Relaxed structures from a DFT study of AlMe3 adsorbed on β-Si3N4(0001) with 6.0 NH2 and 6.0 NH per nm²

They can include metastable forms and reference structures, such as a clean host or a free molecule. Learned potentials proposed many of the starting structures, and made any amorphous part.

A slab (AlC3H54N69Si45), relaxed in r2SCAN+rVV10 with the first 60 atoms held:
172
Lattice="13.1581 0 0 -6.5791 11.3953 0 0 0 30" pbc="T T F"
H 10.907 0.976 5
H 6.859 1.361 5
H 1.971 1.461 5
H 4.328 4.775 5
H 0.28 5.159 5
H 8.55 5.26 5
H -2.251 8.573 5
H 6.859 8.957 5
H 1.971 9.058 5
H 4.546 1.866 5.36
H -0.657 2.727 5.36
H 9.268 3.005 5.359
H -2.033 5.664 5.36
H 5.922 6.525 5.36
H 2.689 6.803 5.359
H 4.546 9.463 5.36
H -0.657 10.323 5.36
H -3.89 10.602 5.359
N 8.772 0 6.197
Si 10.487 0.212 6.197
Si 7.731 1.379 6.197
Si 1.52 2.207 6.197
N -0.203 2.392 6.197
N 4.609 2.426 6.197
N 8.752 2.779 6.197
N 2.193 3.798 6.197
Si 3.908 4.011 6.197
Si 1.152 5.177 6.197
Si 8.099 6.006 6.197
N -1.97 6.225 6.197
N 6.376 6.191 6.197
N 2.173 6.577 6.197
N -4.386 7.597 6.197
Si -2.672 7.809 6.197
Si 7.731 8.975 6.197
Si 1.52 9.804 6.197
N -0.203 9.989 6.197
N 4.609 10.023 6.197
N -4.406 10.375 6.197
N 4.386 0 7.649
N 10.985 1.02 7.649
N 1.97 1.372 7.649
N 6.782 1.406 7.649
Si 5.059 1.591 7.649
Si -1.152 2.42 7.649
Si 9.251 3.586 7.649
N -2.193 3.799 7.649
N 4.406 4.818 7.649
N 0.203 5.205 7.649
N 8.549 5.171 7.649
Si -1.52 5.389 7.649
Si 5.427 6.218 7.649
Si 2.672 7.384 7.649
N 4.386 7.597 7.649
N -2.173 8.617 7.649
N 1.97 8.969 7.649
N 6.782 9.003 7.649
Si 5.059 9.188 7.649
Si -1.152 10.017 7.649
Si -3.908 11.183 7.649
Si 10.491 0.2 9.103
Si 7.737 1.388 9.102
Si 1.512 2.207 9.102
N -0.216 2.397 9.1
N 4.619 2.413 9.096
N 8.758 2.791 9.094
N 2.194 3.8 9.125
Si 3.916 3.998 9.104
Si 1.16 5.187 9.096
Si 8.082 6.008 9.102
N -1.962 6.213 9.092
N 6.357 6.19 9.098
N 2.178 6.592 9.099
N -4.386 7.597 9.128
Si -2.666 7.799 9.101
Si 7.738 8.987 9.102
Si 1.506 9.804 9.102
N -0.218 9.988 9.094
N 4.617 10.01 9.096
N -4.399 10.388 9.093
N 2.192 11.394 9.127
N 1.973 1.382 10.549
Si -1.511 5.383 10.548
N 10.978 1.007 10.559
N 6.796 1.42 10.556
Si 5.076 1.586 10.559
Si -1.168 2.409 10.554
Si 9.239 3.605 10.552
N 10.958 3.799 10.646
N 4.405 4.798 10.56
N 0.213 5.207 10.551
N 8.53 5.178 10.554
Si 5.412 6.201 10.562
Si 2.661 7.401 10.565
N -2.164 8.597 10.555
N 1.954 8.976 10.557
N 6.793 9.009 10.555
Si 5.075 9.179 10.556
Si -1.159 10.004 10.558
Si -3.908 11.197 10.554
N -2.189 11.393 10.649
N 4.381 7.593 10.658
N -0.153 2.4 11.93
N 4.575 2.452 11.944
N 8.744 2.73 11.935
N -2.027 6.245 11.938
N 6.418 6.2 11.944
N -0.153 10.011 11.938
N 4.574 10.05 11.939
N -4.405 10.313 11.929
Si 10.473 0.217 12.017
Si 7.718 1.365 12.023
Si 1.542 2.187 12.027
Si 3.904 4.02 12.03
Si 1.172 5.138 11.99
Si 8.111 6.004 12.023
N 2.153 6.526 11.953
Si -2.685 7.83 12.018
Si 7.721 8.953 12.02
Si 1.542 9.809 12.023
N 8.772 0.01 12.173
N 2.194 3.781 12.165
N 8.772 7.592 12.174
H 4.17 1.821 12.635
H -2.514 5.62 12.585
H 2.905 6.489 12.642
H 6.072 6.863 12.637
H 4.146 9.419 12.618
H -3.652 10.273 12.617
H -0.504 10.672 12.63
H 9.456 2.78 12.657
H -0.701 2.357 12.78
H -0.554 5.95 13.235
N 6.733 1.292 13.435
N 2.078 1.353 13.424
H -0.444 4.363 13.405
N 4.301 4.925 13.437
N 0.131 5.208 13.434
N 8.694 5.179 13.424
N -2.243 8.726 13.424
N 6.728 8.87 13.427
N 2.134 9 13.417
H 1.813 0.387 13.538
N 10.97 1.059 13.464
H 6.066 2.028 13.608
H 8.323 4.264 13.633
H 5.267 5.133 13.639
H 1.836 8.06 13.625
H -1.263 8.919 13.573
H 6.036 9.586 13.581
H 11.88 0.806 13.831
H 10.297 0.987 14.216
H 7.188 0.986 14.282
H 2.028 1.867 14.292
H 3.778 4.698 14.271
H 8.781 5.739 14.26
H -2.681 8.408 14.277
H 7.204 8.617 14.281
H 2.177 9.549 14.264
H 2.687 6.806 15.264
Al 0.491 5.319 15.424
H 0.561 2.7 15.556
H 2.212 3.343 15.628
H -2.066 4.848 15.65
H -1.779 6.583 15.567
H 1.314 7.775 15.808
C 1.175 3.526 15.934
C 1.762 6.777 15.85
C -1.39 5.646 15.985
H 2.074 6.634 16.893
H 1.167 3.431 17.026
H -1.508 5.717 17.071

A slab (AlC3H54N69Si45), relaxed in r2SCAN+rVV10 with the first 60 atoms held:
172
Lattice="13.1581 0 0 -6.5791 11.3953 0 0 0 30" pbc="T T F"
H 10.907 0.976 5
H 6.859 1.361 5
H 1.971 1.461 5
H 4.328 4.775 5
H 0.28 5.159 5
H 8.55 5.26 5
H -2.251 8.573 5
H 6.859 8.957 5
H 1.971 9.058 5
H 4.546 1.866 5.36
H -0.657 2.727 5.36
H 9.268 3.005 5.359
H -2.033 5.664 5.36
H 5.922 6.525 5.36
H 2.689 6.803 5.359
H 4.546 9.463 5.36
H -0.657 10.323 5.36
H -3.89 10.602 5.359
N 8.772 0 6.197
Si 10.487 0.212 6.197
Si 7.731 1.379 6.197
Si 1.52 2.207 6.197
N -0.203 2.392 6.197
N 4.609 2.426 6.197
N 8.752 2.779 6.197
N 2.193 3.798 6.197
Si 3.908 4.011 6.197
Si 1.152 5.177 6.197
Si 8.099 6.006 6.197
N -1.97 6.225 6.197
N 6.376 6.191 6.197
N 2.173 6.577 6.197
N -4.386 7.597 6.197
Si -2.672 7.809 6.197
Si 7.731 8.975 6.197
Si 1.52 9.804 6.197
N -0.203 9.989 6.197
N 4.609 10.023 6.197
N -4.406 10.375 6.197
N 4.386 0 7.649
N 10.985 1.02 7.649
N 1.97 1.372 7.649
N 6.782 1.406 7.649
Si 5.059 1.591 7.649
Si -1.152 2.42 7.649
Si 9.251 3.586 7.649
N -2.193 3.799 7.649
N 4.406 4.818 7.649
N 0.203 5.205 7.649
N 8.549 5.171 7.649
Si -1.52 5.389 7.649
Si 5.427 6.218 7.649
Si 2.672 7.384 7.649
N 4.386 7.597 7.649
N -2.173 8.617 7.649
N 1.97 8.969 7.649
N 6.782 9.003 7.649
Si 5.059 9.188 7.649
Si -1.152 10.017 7.649
Si -3.908 11.183 7.649
N 8.77 0 9.125
Si 10.49 0.206 9.102
Si 7.738 1.393 9.103
Si 1.506 2.208 9.102
N -0.218 2.392 9.093
N 4.619 2.411 9.098
N 8.759 2.794 9.095
N 2.193 3.798 9.128
Si 3.914 3.996 9.102
Si 1.158 5.187 9.101
Si 8.087 6.007 9.102
N -1.962 6.213 9.094
N 6.362 6.189 9.094
N 2.18 6.59 9.093
N -4.385 7.597 9.127
Si -2.664 7.798 9.102
Si 7.739 8.985 9.103
Si 1.506 9.807 9.096
N -0.219 9.985 9.099
N 4.611 10.01 9.1
N -4.399 10.389 9.096
N 10.975 1.017 10.55
Si 2.672 7.396 10.549
N 1.958 1.379 10.555
N 6.8 1.417 10.56
Si 5.082 1.587 10.562
Si -1.164 2.412 10.554
Si 9.247 3.603 10.558
N -2.192 3.803 10.648
N 4.408 4.799 10.554
N 0.216 5.223 10.554
N 8.53 5.176 10.556
Si -1.505 5.389 10.557
Si 5.417 6.199 10.552
N 4.389 7.591 10.646
N -2.171 8.599 10.557
N 1.962 8.976 10.552
N 6.796 9.004 10.559
Si 5.077 9.18 10.554
Si -1.162 10 10.564
Si -3.908 11.202 10.556
N -2.188 11.393 10.657
N -0.15 2.425 11.93
N 4.579 2.458 11.944
N 8.749 2.736 11.943
N 6.421 6.208 11.935
N -2.014 6.257 11.938
N 2.183 6.519 11.939
N 4.575 10.062 11.929
N -4.412 10.331 11.939
Si 10.493 0.241 12.027
Si 7.725 1.373 12.03
Si 1.543 2.21 12.02
Si 3.902 4.022 12.022
Si 1.14 5.155 12.018
Si 8.117 6.001 12.023
Si -2.686 7.825 12.024
Si 7.733 8.962 12.017
Si 1.541 9.841 11.99
N -0.151 9.998 11.953
N 8.786 0.009 12.167
N 2.197 3.801 12.174
N 8.764 7.592 12.174
H 4.177 1.827 12.637
H 9.498 2.701 12.635
H -0.491 3.097 12.617
H -2.412 5.623 12.63
H 2.966 6.411 12.588
H -3.652 10.277 12.618
H -0.495 10.668 12.642
H 6.024 6.801 12.656
H 4.876 9.603 12.781
H 1.687 7.943 13.245
N 10.948 1.122 13.424
N 6.743 1.27 13.436
N 2.112 1.392 13.427
N 4.326 4.939 13.425
N 0.143 5.088 13.423
N 8.673 5.184 13.434
N -2.281 8.74 13.42
H 3.005 8.831 13.432
N 1.986 8.907 13.441
H 11.918 1.375 13.535
N 6.755 8.97 13.464
H 1.837 0.435 13.58
H 6.08 2.002 13.636
H 8.37 4.238 13.607
H 5.304 5.074 13.63
H -0.514 5.84 13.572
H -1.32 8.958 13.629
H 6.511 9.884 13.825
H 7.159 8.43 14.218
H 10.534 0.815 14.294
H 7.197 0.928 14.272
H 2.091 1.93 14.282
H 3.805 4.715 14.262
H 0.642 4.875 14.277
H 8.71 5.73 14.282
H -2.784 8.508 14.264
H -0.666 10.458 15.16
Al 1.672 9.199 15.423
H 3.977 10.46 15.519
H 9.226 0.228 15.666
H 1.486 6.617 15.65
H 3.183 7.087 15.68
C -0.203 9.712 15.815
H -0.884 8.857 15.867
C 2.972 10.611 15.933
C 2.183 7.376 16.027
H -0.204 10.155 16.819
H 3.095 10.617 17.023
H 2.19 7.275 17.117

A slab (AlC3H54N69Si45), relaxed in r2SCAN+rVV10 with the first 60 atoms held:
172
Lattice="13.1581 0 0 -6.5791 11.3953 0 0 0 30" pbc="T T F"
H 10.907 0.976 5
H 6.859 1.361 5
H 1.971 1.461 5
H 4.328 4.775 5
H 0.28 5.159 5
H 8.55 5.26 5
H -2.251 8.573 5
H 6.859 8.957 5
H 1.971 9.058 5
H 4.546 1.866 5.36
H -0.657 2.727 5.36
H 9.268 3.005 5.359
H -2.033 5.664 5.36
H 5.922 6.525 5.36
H 2.689 6.803 5.359
H 4.546 9.463 5.36
H -0.657 10.323 5.36
H -3.89 10.602 5.359
N 8.772 0 6.197
Si 10.487 0.212 6.197
Si 7.731 1.379 6.197
Si 1.52 2.207 6.197
N -0.203 2.392 6.197
N 4.609 2.426 6.197
N 8.752 2.779 6.197
N 2.193 3.798 6.197
Si 3.908 4.011 6.197
Si 1.152 5.177 6.197
Si 8.099 6.006 6.197
N -1.97 6.225 6.197
N 6.376 6.191 6.197
N 2.173 6.577 6.197
N -4.386 7.597 6.197
Si -2.672 7.809 6.197
Si 7.731 8.975 6.197
Si 1.52 9.804 6.197
N -0.203 9.989 6.197
N 4.609 10.023 6.197
N -4.406 10.375 6.197
N 4.386 0 7.649
N 10.985 1.02 7.649
N 1.97 1.372 7.649
N 6.782 1.406 7.649
Si 5.059 1.591 7.649
Si -1.152 2.42 7.649
Si 9.251 3.586 7.649
N -2.193 3.799 7.649
N 4.406 4.818 7.649
N 0.203 5.205 7.649
N 8.549 5.171 7.649
Si -1.52 5.389 7.649
Si 5.427 6.218 7.649
Si 2.672 7.384 7.649
N 4.386 7.597 7.649
N -2.173 8.617 7.649
N 1.97 8.969 7.649
N 6.782 9.003 7.649
Si 5.059 9.188 7.649
Si -1.152 10.017 7.649
Si -3.908 11.183 7.649
N 8.774 0.001 9.129
Si 10.495 0.201 9.104
Si 7.74 1.389 9.104
Si 1.506 2.209 9.095
N -0.219 2.387 9.1
N 4.614 2.413 9.102
N 8.762 2.791 9.096
N 2.191 3.798 9.125
Si 3.911 4.003 9.102
Si 1.159 5.191 9.101
Si 8.085 6.005 9.103
N -1.962 6.209 9.096
N 6.359 6.188 9.095
N 2.18 6.592 9.094
N -4.387 7.596 9.128
Si -2.666 7.795 9.101
Si 7.737 8.984 9.101
Si 1.508 9.806 9.102
N -0.218 9.99 9.094
N 4.617 10.011 9.094
N -4.4 10.388 9.091
N 1.962 1.378 10.55
Si -3.907 11.192 10.548
N 10.991 1.001 10.562
N 6.8 1.408 10.562
Si 5.081 1.586 10.558
Si -1.16 2.402 10.566
Si 9.251 3.603 10.557
N 4.391 4.814 10.552
N 0.219 5.216 10.553
N 8.535 5.174 10.555
Si -1.499 5.385 10.559
Si 5.413 6.207 10.557
Si 2.667 7.401 10.556
N 4.385 7.599 10.648
N -2.171 8.6 10.553
N 1.951 8.975 10.555
N 6.791 9.016 10.551
Si 5.072 9.185 10.555
Si -1.161 10 10.553
N -2.186 3.795 10.656
N -2.19 11.393 10.653
N 4.584 2.475 11.934
N 8.75 2.733 11.941
N 6.421 6.209 11.937
N -2.011 6.255 11.935
N 2.166 6.534 11.938
N -0.156 10.008 11.936
N 4.561 10.05 11.937
N -4.397 10.305 11.93
Si 10.477 0.226 12.029
Si 7.736 1.364 12.023
Si 1.542 2.242 11.989
N -0.151 2.401 11.96
Si 3.906 4.042 12.029
Si 1.139 5.173 12.026
Si 8.117 6.002 12.023
Si -2.684 7.82 12.016
Si 7.714 8.946 12.016
Si 1.54 9.8 12.023
N 2.2 3.808 12.17
N 8.771 7.593 12.172
N 2.191 11.39 12.178
H 9.502 2.693 12.629
H -0.487 3.093 12.632
H -2.412 5.624 12.628
H 2.91 6.506 12.634
H 6.082 6.879 12.627
H 4.16 9.415 12.625
H -3.619 10.2 12.585
H -0.54 10.625 12.647
H 4.831 2 12.793
H 1.652 0.344 13.24
H 3.03 1.148 13.315
N 10.899 1.128 13.437
N 2.023 1.287 13.413
N 4.331 4.924 13.44
N 0.138 5.084 13.411
N 8.687 5.186 13.431
N -2.257 8.735 13.421
N 6.712 8.881 13.416
N 2.095 8.978 13.433
N 6.761 1.344 13.462
H 6.046 9.632 13.533
H 11.87 1.337 13.615
H 8.394 4.234 13.591
H 5.297 5.155 13.611
H -0.53 5.816 13.593
H 1.779 8.036 13.604
H -1.276 8.887 13.603
H 6.434 2.226 13.835
H 7.161 0.809 14.22
H 10.425 0.852 14.285
H 0.537 4.704 14.257
H 3.845 4.658 14.285
H 8.657 5.73 14.282
H -2.743 8.461 14.265
H 7.218 8.735 14.28
H 2.119 9.525 14.282
H 4.313 2.73 15.286
H 4.505 0.989 15.444
Al 1.964 1.532 15.427
H -0.209 3.039 15.445
H -4.591 10.33 15.534
H -6.257 10.897 15.661
C 3.899 1.841 15.777
C 0.742 2.987 15.987
H 1.196 3.985 15.963
C -5.226 11.115 15.965
H 4.104 1.961 16.846
H 0.478 2.815 17.037
H -5.19 10.98 17.052

A slab (AlC3H54N69Si45), relaxed in r2SCAN+rVV10 with the first 60 atoms held:
172
Lattice="13.1581 0 0 -6.5791 11.3953 0 0 0 30" pbc="T T F"
H 10.907 0.976 5
H 6.859 1.361 5
H 1.971 1.461 5
H 4.328 4.775 5
H 0.28 5.159 5
H 8.55 5.26 5
H -2.251 8.573 5
H 6.859 8.957 5
H 1.971 9.058 5
H 4.546 1.866 5.36
H -0.657 2.727 5.36
H 9.268 3.005 5.359
H -2.033 5.664 5.36
H 5.922 6.525 5.36
H 2.689 6.803 5.359
H 4.546 9.463 5.36
H -0.657 10.323 5.36
H -3.89 10.602 5.359
N 8.772 0 6.197
Si 10.487 0.212 6.197
Si 7.731 1.379 6.197
Si 1.52 2.207 6.197
N -0.203 2.392 6.197
N 4.609 2.426 6.197
N 8.752 2.779 6.197
N 2.193 3.798 6.197
Si 3.908 4.011 6.197
Si 1.152 5.177 6.197
Si 8.099 6.006 6.197
N -1.97 6.225 6.197
N 6.376 6.191 6.197
N 2.173 6.577 6.197
N -4.386 7.597 6.197
Si -2.672 7.809 6.197
Si 7.731 8.975 6.197
Si 1.52 9.804 6.197
N -0.203 9.989 6.197
N 4.609 10.023 6.197
N -4.406 10.375 6.197
N 4.386 0 7.649
N 10.985 1.02 7.649
N 1.97 1.372 7.649
N 6.782 1.406 7.649
Si 5.059 1.591 7.649
Si -1.152 2.42 7.649
Si 9.251 3.586 7.649
N -2.193 3.799 7.649
N 4.406 4.818 7.649
N 0.203 5.205 7.649
N 8.549 5.171 7.649
Si -1.52 5.389 7.649
Si 5.427 6.218 7.649
Si 2.672 7.384 7.649
N 4.386 7.597 7.649
N -2.173 8.617 7.649
N 1.97 8.969 7.649
N 6.782 9.003 7.649
Si 5.059 9.188 7.649
Si -1.152 10.017 7.649
Si -3.908 11.183 7.649
Si 10.492 0.2 9.095
Si 7.735 1.385 9.102
Si 1.509 2.208 9.101
N -0.217 2.391 9.091
N 4.619 2.413 9.095
N 8.761 2.789 9.102
N 2.194 3.799 9.128
Si 3.915 3.999 9.103
Si 1.161 5.189 9.101
Si 8.085 6.009 9.104
N -1.964 6.212 9.094
N 6.36 6.192 9.096
N 2.182 6.592 9.095
N -4.388 7.599 9.129
Si -2.667 7.799 9.102
Si 7.736 8.988 9.104
Si 1.504 9.804 9.101
N -0.22 9.988 9.094
N 4.621 10.012 9.1
N -4.4 10.388 9.094
N 2.195 11.394 9.125
Si -1.16 2.415 10.548
N 10.984 1.009 10.55
N 1.954 1.374 10.551
N 6.794 1.396 10.553
Si 5.076 1.585 10.557
Si 9.244 3.608 10.558
N 4.41 4.805 10.555
N 0.217 5.215 10.553
N 8.539 5.185 10.562
Si -1.5 5.39 10.553
Si 5.412 6.21 10.557
Si 2.665 7.405 10.558
N -2.169 8.598 10.555
N 1.952 8.977 10.553
N 6.796 9.018 10.562
Si 5.079 9.189 10.566
Si -1.164 10.005 10.556
Si -3.911 11.196 10.555
N -2.194 11.394 10.648
N -2.192 3.802 10.652
N 4.385 7.604 10.656
N -0.147 2.435 11.93
N 4.571 2.456 11.937
N 8.724 2.733 11.933
N 6.417 6.212 11.94
N -2.011 6.256 11.936
N 2.168 6.525 11.935
N -0.162 10.006 11.938
N -4.405 10.32 11.937
Si 10.446 0.213 11.989
Si 7.705 1.362 12.03
Si 1.554 2.207 12.016
Si 3.902 4.028 12.022
Si 1.148 5.161 12.016
Si 8.109 6.018 12.023
Si -2.678 7.829 12.023
Si 7.724 8.96 12.029
Si 1.529 9.795 12.024
N 4.575 10.063 11.96
N 8.76 0.001 12.17
N 2.197 3.799 12.172
N -4.38 7.598 12.178
H 4.16 1.828 12.628
H -0.445 3.161 12.585
H -2.354 5.615 12.646
H 2.915 6.493 12.627
H 6.075 6.883 12.628
H 4.141 9.426 12.631
H -3.654 10.29 12.625
H -0.51 10.664 12.634
H 9.011 3.186 12.792
H 12.035 1.256 13.241
H 10.648 2.046 13.319
N 11.033 1.104 13.414
N 6.732 1.291 13.442
N 2.111 1.372 13.416
N 4.324 4.93 13.431
N 0.143 5.072 13.421
N -2.244 8.721 13.432
N 6.731 8.874 13.437
N 2.107 8.971 13.409
H 1.794 0.42 13.533
N 8.614 5.183 13.461
H 6.049 2.013 13.613
H 5.294 5.153 13.591
H -0.481 5.846 13.601
H 1.806 8.027 13.588
H -1.269 8.919 13.603
H 6.064 9.61 13.615
H 8.012 4.46 13.834
H 8.878 5.797 14.22
H 7.208 1.008 14.287
H 1.985 1.883 14.28
H 3.867 4.633 14.281
H 0.623 4.791 14.265
H -2.729 8.469 14.282
H 7.209 8.604 14.285
H 2.227 9.506 14.256
H 8.669 2.398 15.3
Al 10.852 0.926 15.429
H 10.1 3.415 15.415
H 3.997 9.693 15.471
H 0.26 0.446 15.624
H -0.032 2.185 15.586
C 9.655 2.477 15.774
H 2.479 10.473 15.948
C -0.42 1.233 15.971
C 3.572 10.557 15.993
H 9.467 2.619 16.844
H -0.316 1.273 17.061
H 3.829 10.423 17.05
